Relaxed structures: Fm-3m NbN(100) on Ibam V6Si5(110)

9 cells of NbN(100) on 2 of V6Si5(110), with [011] along [1-1-1]; the film is strained by +0.7% and −4.8% in the plane and +1.0% along its normal. The learned potential PET-MAD placed the film on the substrate, for up to three pairs of terminations. DFT then relaxed up to 6 Å on each side of the interface, with the rest of the substrate held and the rest of the film rigid, and the same atoms of each slab alone.

The interface (54 N, 54 Nb, 40 Si and 48 V atoms), relaxed in r2SCAN+rVV10:
196
Lattice="-2.3965 8.7319 0 -9.5859 0 0 0 0 40.32" pbc="T T F"
Si -7.179 5.856 7.029
Si -2.386 5.856 7.029
Si -7.202 3.506 7.396
Si -2.409 3.506 7.396
Si -9.588 0.768 8.111
Si -4.795 0.768 8.111
Si -9.586 5.385 8.117
Si -4.794 5.385 8.117
V -9.591 3.085 8.502
V -4.798 3.085 8.502
V -10.82 7.421 8.605
V -8.345 7.418 8.606
V -6.027 7.421 8.605
V -3.552 7.418 8.606
V -7.19 1.527 9.016
V -2.397 1.527 9.016
V -7.193 4.894 9.35
V -2.4 4.894 9.35
V -9.588 0.764 10.585
V -4.795 0.764 10.585
Si -8.394 3.185 10.648
Si -5.989 3.185 10.648
Si -3.601 3.185 10.648
Si -1.196 3.185 10.648
Si -9.586 8.179 10.588
Si -4.793 8.179 10.588
Si -7.188 6.834 10.747
Si -2.395 6.834 10.747
V -9.587 5.545 10.761
V -4.794 5.545 10.761
V -7.192 1.44 11.915
V -2.399 1.44 11.915
V -7.191 4.836 12.388
V -2.398 4.836 12.388
V -10.784 7.603 12.741
V -8.388 7.603 12.741
V -5.991 7.603 12.741
V -3.595 7.603 12.741
V -9.586 3.3 12.795
V -4.793 3.3 12.795
Si -9.586 0.96 12.988
Si -4.793 0.96 12.988
Si -9.586 5.588 13.459
Si -4.793 5.588 13.459
Si -7.189 2.775 13.843
Si -2.397 2.775 13.843
Si -7.189 0.393 14.193
Si -2.397 0.393 14.193
Si -7.189 6.312 14.576
Si -2.397 6.312 14.576
Si -9.566 2.208 15.037
Si -4.797 2.215 15.015
V -7.19 8.601 15.194
V -8.391 4.298 15.334
V -5.977 4.311 15.327
V -1.202 4.277 15.326
V -2.409 8.604 15.328
V -3.6 4.299 15.362
V -9.611 7.106 15.629
V -4.767 7.045 15.666
V -7.221 1.722 16.116
V -2.313 1.74 16.153
V -2.462 6.238 17.014
V -7.168 6.293 17.25
Si -5.936 8.647 17.239
Si -9.654 5.215 17.285
Si -8.385 8.622 17.301
V -4.809 2.415 17.428
V -9.569 2.355 17.517
Si -7.07 3.703 17.463
Si -4.836 5.087 17.468
Si -3.557 8.643 17.548
Si -10.768 8.695 17.48
Si -2.484 3.736 17.556
V -2.465 1.529 18.869
V -7.006 1.581 18.903
V -4.971 7.116 18.936
V -9.521 7.128 19.009
Si -2.449 6.964 19.22
V -4.698 0.039 19.287
V -8.477 4.37 19.255
V -10.847 4.762 19.433
Si -4.698 2.318 19.83
V -6.167 4.305 19.839
Si -7.242 6.496 19.768
V -8.954 0.449 19.94
V -3.638 4.771 19.889
Si -10.008 2.589 19.987
Nb -9.076 8.094 21.515
Nb -3.871 0.303 21.608
Nb -7.613 2.257 21.565
Nb -8.506 5.086 21.634
Nb -2.428 6.959 21.675
N -3.602 5.062 21.825
N -6.563 4.166 21.894
N -8.571 0.219 22.002
Nb -1.672 4.078 22.034
Nb -5.481 6.157 21.963
N -4.39 8.021 22.126
Nb -0.968 1.202 22.201
Nb -4.672 3.157 22.249
N -5.811 1.223 22.305
N -2.817 2.169 22.282
N -10.174 6.199 22.28
N -7.364 7.128 22.273
N -9.314 3.192 22.38
Nb -3.636 5.053 24.043
N -2.583 6.962 24.042
Nb -6.438 4.167 24.106
N -3.866 0.231 24.202
Nb -8.696 0.146 24.307
N -1.735 4.143 24.318
N -5.416 6.151 24.288
Nb -4.318 8.164 24.28
Nb -5.679 1.297 24.397
N -0.81 1.362 24.428
Nb -2.783 2.086 24.389
N -7.571 2.226 24.397
N -8.298 5.199 24.355
Nb -10.236 6.148 24.4
Nb -7.314 7.089 24.423
N -4.62 3.162 24.531
Nb -9.325 3.336 24.492
N -9.149 8.091 24.458
Nb -2.447 7.094 26.293
N -3.508 5.224 26.358
Nb -3.931 0.217 26.47
N -6.447 4.237 26.459
N -8.566 0.332 26.576
N -5.623 1.468 26.638
N -2.763 2.219 26.621
Nb -7.54 2.353 26.61
Nb -1.635 4.279 26.608
Nb -8.427 4.985 26.554
N -7.352 6.927 26.637
N -4.401 7.963 26.552
Nb -0.946 1.083 26.69
N -9.549 3.022 26.661
Nb -5.391 6.104 26.713
N -10.125 6.248 26.651
Nb -9.027 8.207 26.711
Nb -4.536 3.385 26.756
Nb -8.648 0.249 28.818
N -3.856 0.249 28.818
Nb -5.719 1.22 28.818
N -0.926 1.22 28.818
N -7.583 2.19 28.818
Nb -2.79 2.19 28.818
Nb -9.447 3.16 28.818
N -4.654 3.16 28.818
Nb -6.518 4.13 28.818
N -1.725 4.13 28.818
N -8.382 5.1 28.818
Nb -3.589 5.1 28.818
Nb -10.246 6.071 28.818
N -5.453 6.071 28.818
Nb -7.317 7.041 28.818
N -2.524 7.041 28.818
N -9.181 8.011 28.818
Nb -4.388 8.011 28.818
N -8.646 0.251 30.993
N -5.717 1.221 30.993
N -2.788 2.191 30.993
N -9.445 3.162 30.993
N -6.516 4.132 30.993
N -3.587 5.102 30.993
N -10.244 6.072 30.993
N -7.315 7.042 30.993
N -4.386 8.012 30.993
Nb -3.854 0.25 31.213
Nb -0.925 1.22 31.213
Nb -7.582 2.19 31.213
Nb -4.653 3.16 31.213
Nb -1.724 4.13 31.213
Nb -8.381 5.101 31.213
Nb -5.452 6.071 31.213
Nb -2.522 7.041 31.213
Nb -9.179 8.011 31.213
Nb -8.641 0.241 33.14
Nb -5.712 1.212 33.14
Nb -2.783 2.182 33.14
Nb -9.44 3.152 33.14
Nb -6.511 4.122 33.14
Nb -3.582 5.092 33.14
Nb -10.238 6.063 33.14
Nb -7.309 7.033 33.14
Nb -4.38 8.003 33.14
N -3.845 0.244 33.439
N -0.916 1.214 33.439
N -7.573 2.184 33.439
N -4.644 3.155 33.439
N -1.715 4.125 33.439
N -8.372 5.095 33.439
N -5.443 6.065 33.439
N -2.514 7.036 33.439
N -9.171 8.006 33.439

The strained slab of Fm-3m NbN(100) alone (54 N and 54 Nb atoms), relaxed in r2SCAN+rVV10:
108
Lattice="-2.3965 8.7319 0 -9.5859 0 0 0 0 25.6" pbc="T T F"
N -8.709 0.096 6.914
N -2.862 2.02 6.932
N -5.783 1.061 6.997
N -9.503 3.021 6.981
N -6.593 3.946 6.98
N -3.642 4.968 6.992
N -10.322 5.884 6.983
N -7.37 6.899 6.958
N -4.456 7.839 6.994
Nb -3.91 0.103 7.332
Nb -0.985 1.07 7.346
Nb -7.663 2.004 7.331
Nb -1.811 3.94 7.344
Nb -2.56 6.922 7.337
Nb -4.704 3.019 7.36
Nb -8.426 4.968 7.352
Nb -5.533 5.889 7.362
Nb -9.256 7.831 7.352
Nb -8.714 0.084 9.247
Nb -5.784 1.064 9.3
Nb -2.877 1.993 9.257
Nb -9.495 3.028 9.296
Nb -6.624 3.905 9.292
Nb -3.628 4.979 9.298
Nb -10.343 5.856 9.297
Nb -7.359 6.915 9.276
Nb -4.475 7.807 9.302
N -3.921 0.088 9.493
N -0.997 1.052 9.483
N -7.667 1.994 9.489
N -4.713 3.02 9.502
N -1.809 3.923 9.493
N -8.437 4.97 9.498
N -5.541 5.857 9.505
N -2.583 6.899 9.492
N -9.255 7.826 9.49
N -8.708 0.086 11.509
N -2.893 1.982 11.534
N -5.784 1.063 11.609
N -9.484 3.048 11.593
N -6.654 3.875 11.584
N -3.602 5.01 11.591
N -10.361 5.832 11.598
N -7.329 6.937 11.557
N -4.476 7.806 11.611
Nb -3.908 0.115 11.838
Nb -0.983 1.083 11.809
Nb -7.703 1.938 11.831
Nb -4.694 3.094 11.808
Nb -1.851 3.848 11.819
Nb -8.398 5.054 11.818
Nb -5.567 5.78 11.807
Nb -2.54 6.972 11.829
Nb -9.262 7.779 11.807
Nb -8.73 0.058 13.931
N -3.937 0.058 13.931
Nb -5.801 1.028 13.931
N -1.008 1.028 13.931
N -7.665 1.998 13.931
Nb -2.872 1.998 13.931
Nb -9.529 2.969 13.931
N -4.736 2.969 13.931
Nb -6.6 3.939 13.931
N -1.807 3.939 13.931
N -8.464 4.909 13.931
Nb -3.671 4.909 13.931
Nb -10.328 5.879 13.931
N -5.535 5.879 13.931
Nb -7.399 6.849 13.931
N -2.606 6.849 13.931
N -9.263 7.82 13.931
Nb -4.47 7.82 13.931
N -8.728 0.059 16.106
N -5.799 1.03 16.106
N -2.87 2 16.106
N -9.527 2.97 16.106
N -6.598 3.94 16.106
N -3.669 4.91 16.106
N -10.326 5.881 16.106
N -7.397 6.851 16.106
N -4.468 7.821 16.106
Nb -3.936 0.058 16.327
Nb -1.007 1.028 16.327
Nb -7.663 1.999 16.327
Nb -4.734 2.969 16.327
Nb -1.805 3.939 16.327
Nb -8.462 4.909 16.327
Nb -5.533 5.88 16.327
Nb -2.604 6.85 16.327
Nb -9.261 7.82 16.327
Nb -8.723 0.05 18.254
Nb -5.793 1.02 18.254
Nb -2.864 1.99 18.254
Nb -9.521 2.96 18.254
Nb -6.592 3.931 18.254
Nb -3.663 4.901 18.254
Nb -10.32 5.871 18.254
Nb -7.391 6.841 18.254
Nb -4.462 7.811 18.254
N -3.927 0.053 18.553
N -0.998 1.023 18.553
N -7.655 1.993 18.553
N -4.726 2.963 18.553
N -1.797 3.933 18.553
N -8.454 4.904 18.553
N -5.525 5.874 18.553
N -2.595 6.844 18.553
N -9.252 7.814 18.553

The interface (54 N, 54 Nb, 40 Si and 48 V atoms), relaxed in r2SCAN+rVV10:
196
Lattice="-2.3965 8.7319 0 -9.5859 0 0 0 0 40.32" pbc="T T F"
Si -9.585 4.029 7.009
Si -4.792 4.029 7.009
Si -9.585 8.625 7.156
Si -4.793 8.625 7.156
V -8.441 1.94 7.642
V -5.939 1.941 7.642
V -3.648 1.94 7.642
V -1.146 1.941 7.642
V -9.592 6.312 7.566
V -4.799 6.312 7.566
V -7.188 4.67 8.114
V -2.395 4.67 8.114
V -7.189 8.053 8.137
V -2.396 8.053 8.137
V -9.591 3.926 9.53
V -4.798 3.926 9.53
Si -7.191 2.611 9.609
Si -2.398 2.611 9.609
Si -10.796 6.398 9.619
Si -8.38 6.397 9.615
Si -6.004 6.398 9.619
Si -3.587 6.397 9.615
Si -9.586 1.211 9.722
Si -4.793 1.211 9.722
V -7.191 0.004 9.763
V -2.398 0.004 9.763
V -7.192 4.63 10.886
V -2.399 4.63 10.886
V -7.192 7.994 11.354
V -2.399 7.994 11.354
V -8.395 2.036 11.724
V -5.984 2.035 11.724
V -3.602 2.036 11.724
V -1.192 2.035 11.724
V -9.587 6.47 11.757
V -4.794 6.47 11.757
Si -9.587 4.134 11.982
Si -4.794 4.134 11.982
Si -7.189 0.024 12.427
Si -2.397 0.024 12.427
Si -7.189 5.943 12.811
Si -2.397 5.943 12.811
Si -7.189 3.561 13.161
Si -2.397 3.561 13.161
Si -9.586 0.748 13.545
Si -4.793 0.748 13.545
Si -9.586 5.376 14.015
Si -4.793 5.376 14.015
V -9.586 3.036 14.208
V -4.793 3.036 14.208
V -10.784 7.465 14.263
V -8.388 7.465 14.263
V -5.991 7.465 14.263
V -3.595 7.465 14.263
V -7.209 1.492 14.602
V -2.399 1.48 14.624
V -7.186 4.888 15.075
V -2.412 4.904 15.096
V -4.791 0.731 16.177
V -9.582 0.784 16.309
Si -1.202 3.131 16.336
Si -9.619 8.232 16.278
Si -4.771 8.162 16.301
Si -5.994 3.144 16.37
Si -3.609 3.13 16.362
Si -8.406 3.16 16.371
Si -7.159 6.869 16.379
Si -2.397 6.912 16.431
V -9.601 5.544 16.5
V -4.761 5.521 16.522
V -2.403 1.42 17.613
V -7.199 1.484 17.672
V -2.378 4.837 17.899
V -7.188 4.858 17.925
V -8.4 7.514 18.323
V -5.998 7.517 18.395
V -9.713 3.208 18.548
V -10.764 7.56 18.45
V -3.567 7.572 18.521
V -4.761 3.22 18.573
Si -4.795 0.871 18.75
Si -9.536 0.911 19.007
Si -9.538 5.501 19.079
Si -4.854 5.523 19.099
Si -2.428 2.839 19.551
Si -7.41 2.967 19.598
Si -7.015 0.421 19.81
Si -2.542 0.469 19.788
Nb -9.782 2.463 21.238
Nb -4.12 4.144 21.231
Nb -11.543 8.169 21.206
Nb -4.861 7.088 21.26
N -2.124 3.307 22.036
N -5.81 5.178 22.017
N -3.083 6.237 21.978
N -5.003 2.397 22.088
Nb -7 3.231 22.119
N -8.924 4.219 22.063
N -9.742 7.266 22.141
N -1.25 0.249 22.152
Nb -3.132 1.237 22.189
N -8.281 1.349 22.205
Nb -10.746 5.343 22.193
Nb -7.726 6.143 22.216
N -6.626 8.048 22.178
Nb -6.286 0.443 22.252
Nb -2.191 3.272 24.075
Nb -5.96 5.205 24.134
Nb -2.954 6.22 24.115
Nb -1.435 0.365 24.2
Nb -8.002 1.4 24.24
Nb -5.149 2.274 24.204
Nb -8.801 4.336 24.189
Nb -9.761 7.074 24.215
Nb -6.649 8.244 24.235
N -10.738 5.142 24.44
N -7.759 6.292 24.439
N -6.212 0.304 24.51
N -3.256 1.426 24.515
N -9.962 2.321 24.531
N -6.966 3.316 24.479
N -4 4.274 24.504
N -4.871 7.127 24.461
N -11.508 8.173 24.496
N -2.189 3.299 26.538
N -5.945 5.227 26.512
N -1.444 0.294 26.573
N -7.991 1.436 26.576
N -5.138 2.295 26.614
N -8.864 4.265 26.594
N -2.943 6.259 26.553
N -9.731 7.074 26.57
N -6.646 8.229 26.599
Nb -6.234 0.252 26.726
Nb -9.95 2.227 26.734
Nb -4.039 4.308 26.73
Nb -7.771 6.321 26.736
Nb -4.88 7.061 26.725
Nb -11.462 8.259 26.733
Nb -3.194 1.456 26.758
Nb -6.956 3.373 26.754
Nb -10.778 5.132 26.766
N -6.194 0.384 28.882
Nb -1.402 0.384 28.882
Nb -8.058 1.354 28.882
N -3.265 1.354 28.882
N -9.922 2.324 28.882
Nb -5.129 2.324 28.882
N -6.993 3.295 28.882
Nb -2.2 3.295 28.882
Nb -8.857 4.265 28.882
N -4.064 4.265 28.882
N -10.721 5.235 28.882
Nb -5.928 5.235 28.882
N -7.792 6.205 28.882
Nb -2.999 6.205 28.882
Nb -9.656 7.175 28.882
N -4.863 7.175 28.882
N -11.52 8.146 28.882
Nb -6.727 8.146 28.882
N -1.399 0.385 31.057
N -8.056 1.355 31.057
N -5.127 2.326 31.057
N -2.198 3.296 31.057
N -8.855 4.266 31.057
N -5.926 5.236 31.057
N -2.997 6.207 31.057
N -9.654 7.177 31.057
N -6.725 8.147 31.057
Nb -6.193 0.384 31.278
Nb -3.264 1.354 31.278
Nb -9.921 2.325 31.278
Nb -6.992 3.295 31.278
Nb -4.063 4.265 31.278
Nb -10.72 5.235 31.278
Nb -7.791 6.205 31.278
Nb -4.862 7.176 31.278
Nb -11.518 8.146 31.278
Nb -1.394 0.376 33.204
Nb -8.051 1.346 33.204
Nb -5.122 2.316 33.204
Nb -2.193 3.286 33.204
Nb -8.85 4.256 33.204
Nb -5.921 5.227 33.204
Nb -2.992 6.197 33.204
Nb -9.648 7.167 33.204
Nb -6.719 8.137 33.204
N -6.184 0.378 33.503
N -3.255 1.349 33.503
N -9.912 2.319 33.503
N -6.983 3.289 33.503
N -4.054 4.259 33.503
N -10.711 5.229 33.503
N -7.782 6.2 33.503
N -4.853 7.17 33.503
N -11.51 8.14 33.503
